Relaxed structures: P-3m1 Ge2Sb2Te5(0001) on Fdd2 Au2O3(010)

5 cells of Ge2Sb2Te5(0001) on 4 of Au2O3(010), with [1-100] along [001]; the film is strained by +4.7% and −0.6% in the plane and −1.7% along its normal. The learned potential PET-MAD placed the film on the substrate, for up to three pairs of terminations. DFT then relaxed up to 6 Å on each side of the interface, with the rest of the substrate held and the rest of the film rigid, and the same atoms of each slab alone.

The interface (56 Au, 20 Ge, 84 O, 20 Sb and 50 Te atoms), relaxed in r2SCAN+rVV10:
230
Lattice="7.6936 0 0 -3.8468 10.5419 0 0 0 69.12" pbc="T T F"
O -0.831 2.662 7.457
O 3.016 2.662 7.457
O -2.754 7.933 7.457
O 1.093 7.933 7.457
Au 0.563 1.391 7.971
Au 4.41 1.391 7.971
Au -1.361 6.662 7.971
Au 2.486 6.662 7.971
O -0.004 5.267 8.237
O 3.843 5.267 8.237
O -1.927 10.538 8.237
O 1.919 10.538 8.237
Au -1.159 3.848 8.975
Au 2.688 3.848 8.975
Au -3.083 9.119 8.975
Au 0.764 9.119 8.975
O 1.327 2.453 9.597
O 5.174 2.453 9.597
O -0.597 7.724 9.597
O 3.25 7.724 9.597
O -1.467 5.088 10.612
O 2.38 5.088 10.612
O -3.391 10.359 10.612
O 0.456 10.359 10.612
Au 1.875 1.235 11.095
Au 5.722 1.235 11.095
Au -0.048 6.506 11.095
Au 3.799 6.506 11.095
O -0.716 2.629 11.684
O 3.131 2.629 11.684
O -2.639 7.9 11.684
O 1.208 7.9 11.684
Au 1.897 4.037 12.256
Au 5.744 4.037 12.256
Au -0.026 9.308 12.256
Au 3.821 9.308 12.256
O 2.405 0.192 12.732
O 6.252 0.192 12.732
O 0.482 5.463 12.732
O 4.329 5.463 12.732
O 1.444 2.827 13.831
O 5.29 2.827 13.831
O -0.48 8.098 13.831
O 3.367 8.098 13.831
Au 2.864 1.401 14.302
Au 6.711 1.401 14.302
Au 0.94 6.672 14.302
Au 4.787 6.672 14.302
O 0.26 0 14.889
O 4.107 0 14.889
O -1.663 5.271 14.889
O 2.184 5.271 14.889
Au 0.94 3.87 15.477
Au 4.787 3.87 15.477
Au -0.983 9.141 15.477
Au 2.864 9.141 15.477
O -0.48 2.444 15.947
O 3.367 2.444 15.947
O -2.403 7.715 15.947
O 1.444 7.715 15.947
O 0.482 5.079 17.046
O 4.329 5.079 17.046
O -1.442 10.35 17.046
O 2.405 10.35 17.046
Au -0.021 1.234 17.517
Au 3.825 1.234 17.517
Au -1.945 6.505 17.517
Au 1.902 6.505 17.517
O 1.222 2.635 18.105
O 5.069 2.635 18.105
O -0.701 7.907 18.105
O 3.146 7.907 18.105
Au -0.022 4.037 18.692
Au 3.825 4.037 18.692
Au -1.945 9.307 18.692
Au 1.902 9.307 18.692
O 0.482 0.192 19.163
O 4.329 0.192 19.163
O -1.442 5.463 19.163
O 2.405 5.463 19.163
O -0.48 2.827 20.262
O 3.367 2.827 20.262
O -2.403 8.098 20.262
O 1.444 8.098 20.262
Au 0.94 1.401 20.732
Au 4.787 1.401 20.732
Au -0.983 6.672 20.732
Au 2.864 6.672 20.732
O 2.184 0 21.32
O 6.031 0 21.32
O 0.26 5.271 21.32
O 4.107 5.271 21.32
Au -0.983 3.87 21.908
Au 2.864 3.87 21.908
Au -2.907 9.141 21.908
Au 0.94 9.141 21.908
O 1.444 2.444 22.378
O 5.29 2.444 22.378
O -0.48 7.715 22.378
O 3.367 7.715 22.378
O -1.442 5.079 23.477
O 2.405 5.079 23.477
O -3.365 10.35 23.477
O 0.482 10.35 23.477
Au 1.903 1.232 23.946
Au -0.037 6.509 23.935
Au 5.738 1.238 23.959
Au 3.821 6.507 23.953
O -0.704 2.634 24.505
O 3.135 2.641 24.517
O -2.661 7.928 24.542
O 1.194 7.907 24.535
Au 1.876 4.029 25.083
Au 5.773 4.027 25.125
Au -0.03 9.314 25.128
Au 3.79 9.331 25.114
O 2.42 0.211 25.605
O 6.239 0.209 25.625
O 0.457 5.447 25.551
O 4.352 5.47 25.605
O 1.353 2.802 26.58
O 5.347 2.822 26.649
O 3.268 8.121 26.615
O -0.496 8.137 26.712
Au 4.7 6.748 27.149
Au 2.818 1.48 27.166
Au 0.854 6.628 27.156
Au 6.656 1.388 27.256
O 2.131 5.226 27.686
O 4.041 0.107 27.879
O -1.798 5.401 27.932
O -3.803 10.448 27.994
Au 0.883 3.828 28.331
Au -1.138 9.27 28.344
Au 4.532 4 28.377
Au 2.596 8.982 28.4
O 3.173 2.58 28.775
O 1.259 7.542 28.833
O -2.58 7.884 28.752
O -0.45 2.421 28.872
Te 1.464 0.186 30.225
Te -2.238 6.528 30.445
Te 5.427 2.586 30.542
Te 1.329 4.65 30.76
Te 1.597 9.054 30.804
Sb 2.799 2.333 31.856
Sb -1.325 8.745 32.11
Sb 2.894 6.802 32.329
Sb -1.205 4.55 32.446
Sb 6.544 0.527 32.49
Te 4.22 8.852 34.241
Te 4.276 0.424 34.29
Te 0.45 6.74 34.341
Te 4.117 4.614 34.358
Te 0.443 2.5 34.467
Ge 1.505 0.385 35.981
Ge 5.352 2.493 35.981
Ge 1.505 4.601 35.981
Ge -2.341 6.71 35.981
Ge 1.505 8.818 35.981
Te 6.835 0.417 37.667
Te 2.988 2.526 37.667
Te -0.859 4.634 37.667
Te 2.988 6.742 37.667
Te -0.858 8.851 37.667
Ge 4.078 0.388 39.378
Ge 0.231 2.497 39.378
Ge 4.078 4.605 39.378
Ge 0.231 6.713 39.378
Ge 4.078 8.822 39.378
Te 1.686 0.412 41.015
Te 5.533 2.52 41.015
Te 1.686 4.628 41.015
Te -2.161 6.737 41.015
Te 1.686 8.845 41.015
Sb 6.716 0.387 43.009
Sb 2.869 2.495 43.009
Sb -0.978 4.604 43.009
Sb 2.869 6.712 43.009
Sb -0.978 8.821 43.009
Te 4.263 0.407 44.668
Te 0.416 2.516 44.668
Te 4.263 4.624 44.668
Te 0.416 6.732 44.668
Te 4.263 8.841 44.668
Te 1.595 0.408 47.705
Te 5.442 2.516 47.705
Te 1.595 4.625 47.705
Te -2.252 6.733 47.705
Te 1.595 8.841 47.705
Sb 6.635 0.39 49.366
Sb 2.788 2.498 49.366
Sb -1.058 4.607 49.366
Sb 2.788 6.715 49.366
Sb -1.058 8.824 49.366
Te 4.219 0.406 51.368
Te 0.372 2.514 51.368
Te 4.219 4.623 51.368
Te 0.372 6.731 51.368
Te 4.219 8.84 51.368
Ge 1.505 0.385 53.015
Ge 5.352 2.493 53.015
Ge 1.505 4.601 53.015
Ge -2.341 6.71 53.015
Ge 1.505 8.818 53.015
Te 6.835 0.417 54.701
Te 2.988 2.526 54.701
Te -0.859 4.634 54.701
Te 2.988 6.742 54.701
Te -0.858 8.851 54.701
Ge 4.078 0.388 56.413
Ge 0.231 2.497 56.413
Ge 4.078 4.605 56.413
Ge 0.231 6.713 56.413
Ge 4.078 8.822 56.413
Te 1.771 0.414 58.073
Te 5.618 2.522 58.073
Te 1.771 4.63 58.073
Te -2.075 6.739 58.073
Te 1.771 8.847 58.073
Sb 6.834 0.398 60.045
Sb 2.987 2.506 60.045
Sb -0.86 4.615 60.045
Sb 2.987 6.723 60.045
Sb -0.86 8.831 60.045
Te 4.419 0.416 61.709
Te 0.573 2.525 61.709
Te 4.419 4.633 61.709
Te 0.573 6.742 61.709
Te 4.419 8.85 61.709

The strained slab of P-3m1 Ge2Sb2Te5(0001) alone (20 Ge, 20 Sb and 50 Te atoms), relaxed in r2SCAN+rVV10:
90
Lattice="7.6936 0 0 -3.8468 10.5419 0 0 0 44.8" pbc="T T F"
Te 1.637 0.476 6.883
Te 5.486 2.587 6.883
Te 1.639 4.694 6.88
Te -2.209 6.805 6.884
Te 1.637 8.911 6.883
Sb 6.667 0.468 8.555
Sb 2.819 2.577 8.553
Sb -1.025 4.688 8.555
Sb 2.82 6.793 8.553
Sb -1.027 8.902 8.554
Te 4.304 0.476 10.545
Te 0.46 2.584 10.545
Te 4.306 4.694 10.544
Te 0.46 6.801 10.545
Te 4.304 8.909 10.544
Ge 1.597 0.449 12.192
Ge 5.444 2.558 12.192
Ge 1.597 4.666 12.192
Ge -2.25 6.774 12.192
Ge 1.597 8.883 12.192
Te 6.926 0.482 13.878
Te 3.08 2.59 13.878
Te -0.767 4.698 13.878
Te 3.08 6.807 13.878
Te -0.767 8.915 13.878
Ge 4.17 0.453 15.589
Ge 0.323 2.561 15.589
Ge 4.17 4.669 15.589
Ge 0.323 6.778 15.589
Ge 4.17 8.886 15.589
Te 1.777 0.476 17.227
Te 5.624 2.584 17.227
Te 1.777 4.693 17.227
Te -2.07 6.801 17.227
Te 1.777 8.91 17.227
Sb 6.807 0.451 19.22
Sb 2.961 2.56 19.22
Sb -0.886 4.668 19.22
Sb 2.961 6.777 19.22
Sb -0.886 8.885 19.22
Te 4.354 0.472 20.879
Te 0.507 2.58 20.879
Te 4.354 4.688 20.879
Te 0.508 6.797 20.879
Te 4.354 8.905 20.879
Te 1.687 0.472 23.916
Te 5.533 2.581 23.916
Te 1.687 4.689 23.916
Te -2.16 6.797 23.916
Te 1.686 8.906 23.916
Sb 6.726 0.454 25.577
Sb 2.88 2.563 25.577
Sb -0.967 4.671 25.577
Sb 2.88 6.78 25.577
Sb -0.967 8.888 25.577
Te 4.31 0.47 27.578
Te 0.463 2.579 27.578
Te 4.31 4.687 27.578
Te 0.463 6.796 27.578
Te 4.31 8.904 27.578
Ge 1.597 0.449 29.226
Ge 5.444 2.558 29.226
Ge 1.597 4.666 29.226
Ge -2.25 6.774 29.226
Ge 1.597 8.883 29.226
Te 6.926 0.482 30.912
Te 3.08 2.59 30.912
Te -0.767 4.698 30.912
Te 3.08 6.807 30.912
Te -0.767 8.915 30.912
Ge 4.17 0.453 32.624
Ge 0.323 2.561 32.624
Ge 4.17 4.669 32.624
Ge 0.323 6.778 32.624
Ge 4.17 8.886 32.624
Te 1.863 0.478 34.284
Te 5.709 2.586 34.284
Te 1.863 4.695 34.284
Te -1.984 6.803 34.284
Te 1.863 8.912 34.284
Sb 6.925 0.462 36.256
Sb 3.078 2.571 36.256
Sb -0.769 4.679 36.256
Sb 3.078 6.787 36.256
Sb -0.769 8.896 36.256
Te 4.511 0.481 37.92
Te 0.664 2.589 37.92
Te 4.511 4.697 37.92
Te 0.664 6.806 37.92
Te -3.183 8.914 37.92
